Relaxed surfaces of ScTaC2 (R-3m)

Miller indices refer to the conventional cell with roughly a = 3.2 Å, c = 15.9 Å. A slab's termination, or an adsorbate's site, needn't be the most stable one. Unless it was free, the lattice is the bulk crystal's, which may come from another functional.

A (10-14) slab (8 C, 4 Sc and 4 Ta atoms), relaxed in r2SCAN:
16
Lattice="3.1935 0 0 0 6.454 0 0 0 21.8067" pbc="T T F"
C 0 0.015 7.55
Sc 1.597 1.714 7.49
C 0 3.428 7.451
Ta 1.597 4.915 7.653
C 1.597 4.966 9.713
Ta 0 0.105 9.766
C 1.597 1.61 9.816
Sc 0 3.274 9.796
C 0 0.103 11.991
Ta 1.597 1.608 12.041
Sc 1.597 4.893 12.01
C 0 3.201 12.093
Ta 0 3.252 14.153
Sc 0 0 14.317
C 1.597 1.698 14.257
C 1.597 4.739 14.356

A (10-14) slab with O added as an adsorbate (16 C, 1 O, 8 Sc and 8 Ta atoms), relaxed in r2SCAN with the first 16 atoms held:
33
Lattice="6.387 0 0 0 6.454 0 0 0 21.8067" pbc="T T F"
Sc 1.597 1.714 6.24
Sc 4.79 1.714 6.24
C 0 3.428 6.201
C 3.194 3.428 6.201
C 0 0.015 6.3
C 3.194 0.015 6.3
Ta 1.597 4.915 6.403
Ta 4.79 4.915 6.403
Ta 0 0.105 8.516
Ta 3.194 0.105 8.516
Sc 0 3.274 8.546
Sc 3.194 3.274 8.546
C 1.597 4.966 8.463
C 4.79 4.966 8.463
C 1.597 1.61 8.566
C 4.79 1.61 8.566
Sc 1.597 4.906 10.744
C 3.2 0.095 10.75
C 6.381 0.095 10.75
Ta 1.597 1.615 10.807
Ta 4.791 1.597 10.754
C 3.196 3.203 10.845
C 6.385 3.202 10.845
Sc 4.79 4.895 10.763
Ta 3.238 3.198 12.897
Ta 6.343 3.198 12.898
C 1.597 1.767 12.958
Sc 3.209 0.001 13.114
Sc 6.373 0.001 13.114
C 4.791 1.714 13.054
C 4.791 4.741 13.119
C 1.598 4.697 13.356
O 1.597 5.711 14.269

A (10-14) slab with O added as an adsorbate (16 C, 1 O, 8 Sc and 8 Ta atoms), relaxed in r2SCAN with the first 16 atoms held:
33
Lattice="6.387 0 0 0 6.454 0 0 0 21.8067" pbc="T T F"
Sc 1.597 1.714 6.24
Sc 4.79 1.714 6.24
C 0 3.428 6.201
C 3.194 3.428 6.201
C 0 0.015 6.3
C 3.194 0.015 6.3
Ta 1.597 4.915 6.403
Ta 4.79 4.915 6.403
Ta 0 0.105 8.516
Ta 3.194 0.105 8.516
Sc 0 3.274 8.546
Sc 3.194 3.274 8.546
C 1.597 4.966 8.463
C 4.79 4.966 8.463
C 1.597 1.61 8.566
C 4.79 1.61 8.566
C 0.001 0.097 10.743
C 3.194 0.098 10.741
Sc 1.579 4.898 10.742
Ta 1.586 1.615 10.798
Ta 4.815 1.611 10.811
C 3.188 3.206 10.847
C 6.38 3.208 10.839
Sc 4.788 4.892 10.759
Ta 3.12 3.293 12.88
Ta 6.382 3.268 12.943
C 1.668 1.707 12.966
C 4.749 1.665 13.014
Sc 3.153 6.421 13.047
C 1.568 4.742 13.086
C 4.797 4.72 13.119
Sc 6.381 6.451 13.091
O 5.52 1.669 14.172
